Relaxed surfaces of TaS2Br2 (P-1)

Miller indices refer to the conventional cell with roughly a = 6.6 Å, b = 6.5 Å, c = 7.2 Å, alpha = 68.0°, beta = 67.1°, gamma = 59.9°. A slab's termination, or an adsorbate's site, needn't be the most stable one. Unless it was free, the lattice is the bulk crystal's, which may come from another functional.

A (11-1) slab (16 Br, 16 S and 8 Ta atoms), relaxed in r2SCAN+rVV10:
40
Lattice="6.5491 0 0 -3.1954 11.0214 0 0 0 28.2167" pbc="T T F"
S 5.002 3.324 7.445
Br 1.823 2.669 7.52
Br -2.768 10.548 7.788
Ta -0.38 1.66 8.845
S 3.974 0.462 8.863
S -0.77 4.089 9.171
Br 2.645 5.405 9.393
Ta 3.674 2.829 9.497
S 4.751 0.911 10.69
Br 1.382 1.839 10.768
Br -1.356 7.322 10.772
S 1.771 8.232 10.821
Ta 2.909 6.325 11.939
Br 3.992 3.795 12.002
S 0.765 5.104 12.105
S 2.606 8.685 12.61
Ta 0.467 7.46 12.797
Br -0.608 9.983 12.845
S 1.596 5.536 13.901
Br -1.825 6.482 13.974
Br 5.182 0.81 14.243
S 1.76 1.757 14.315
Br 0.769 8.331 15.372
Ta -0.306 10.854 15.419
S -2.444 9.629 15.606
S 2.592 2.189 16.111
Br -0.635 3.498 16.215
Ta 0.447 0.968 16.277
Br 1.975 5.454 17.448
S -1.61 10.082 17.396
Br 1.517 10.993 17.445
S -1.395 6.381 17.526
Ta -0.317 4.464 18.72
Br 0.712 1.888 18.823
S 4.126 3.204 19.046
Ta 3.736 5.633 19.371
S -0.617 6.831 19.354
Br 2.929 7.766 20.429
Br 1.533 4.624 20.697
S 4.904 3.969 20.771
